Relaxed structures from a DFT study of the aqueous cleavage of the Ga-N bond of Ga(OH)2(H2O)-NHGa(OH)2(H2O) (a cluster model of GaN) by HO2⁻ (keeping its O-O bond); 3 further explicit waters

They can include metastable forms and fragments. Learned potentials proposed many of the starting structures.

The reactants' complex (2 Ga, 16 H, 1 N and 11 O atoms, charge -1, singlet), relaxed in B3LYP-D4 in a continuum of water:
30
pbc="F F F"
O -1.681 -2.537 -1.081
Ga -0.33 -1.597 -0.218
O 1.279 -2.525 -0.144
O -0.979 -1.083 1.457
N 0.1 0.098 -1.113
Ga 0.604 1.622 0.041
O 2.135 2.483 -0.557
O 1.005 0.979 1.734
O -0.915 2.706 -0.042
O -3.058 1.291 0.399
O -2.831 0.778 1.728
O -3.632 -0.649 -1.533
O 4.019 0.491 -0.892
O 2.972 -0.922 1.286
H -1.36 -2.955 -1.894
H 1.162 -3.422 0.203
H -1.183 -1.837 2.03
H -2.247 1.876 0.234
H 0.864 -0.076 -1.773
H 1.957 3.015 -1.347
H 0.327 0.311 1.961
H -0.857 3.475 0.545
H -0.702 0.379 -1.687
H -2.151 0.05 1.588
H -3.406 0.014 -0.845
H -2.954 -1.357 -1.417
H 3.735 -0.071 -0.136
H 3.388 1.249 -0.848
H 2.411 -1.579 0.803
H 2.328 -0.207 1.517

The products' complex (2 Ga, 16 H, 1 N and 11 O atoms, charge -1, singlet), relaxed in B3LYP-D4 in a continuum of water:
30
pbc="F F F"
O -0.767 -2.043 1.625
Ga -1.105 -1.911 -0.195
O -2.014 -0.322 -0.552
O -1.885 -3.389 -0.985
N 0.692 -1.801 -1.004
Ga 1.041 1.94 -0.055
O 2.018 3.483 -0.357
O -0.176 1.573 -1.401
O 0.216 2.115 1.615
O 2.948 0.303 1.182
O 2.146 0.387 -0.03
O 0.877 -0.246 2.82
O -2.423 1.321 1.613
O 0.678 -0.031 -3.39
H -1.585 -2.063 2.144
H -2.701 -0.434 -1.226
H -2.781 -3.545 -0.654
H 2.274 -0.009 1.848
H 0.643 -1.473 -1.983
H 2.531 3.424 -1.176
H -0.861 0.936 -1.086
H 0.486 2.92 2.08
H 1.178 -2.702 -0.993
H 1.287 -1.098 -0.512
H 0.548 0.631 2.504
H 0.279 -0.907 2.383
H -1.505 1.677 1.665
H -2.375 0.704 0.846
H 0.38 0.619 -2.694
H -0.046 -0.058 -4.032

An intermediate (2 Ga, 16 H, 1 N and 11 O atoms, charge -1, singlet), relaxed in B3LYP-D4 in a continuum of water:
30
pbc="F F F"
O 0.684 -1.595 0.704
Ga 1.502 0 1.194
O 1.65 0.011 3.048
O 3.017 0.375 0.184
N 0.358 1.572 0.858
Ga -1.244 1.412 -0.247
O -0.659 1.593 -2.001
O -2.392 2.733 0.352
O 0.984 -2.055 -2.047
O -2.092 -0.286 -0.151
O -1.822 -0.996 1.087
O 1.869 0.568 -2.35
O -1.763 -1.819 -2.321
O -1.108 0.244 3.575
H 0.825 -1.801 -0.25
H 2.023 -0.816 3.389
H 3.63 -0.374 0.156
H 0.943 2.296 0.426
H 0.077 1.952 1.768
H -1.235 1.132 -2.629
H -3.259 2.674 -0.076
H 0.015 -2.013 -2.222
H 1.316 -1.148 -2.249
H -0.876 -1.332 0.938
H 2.315 0.571 -1.469
H 0.979 0.976 -2.2
H -2.252 -2.645 -2.191
H -1.915 -1.29 -1.491
H -0.131 0.145 3.502
H -1.439 -0.085 2.714
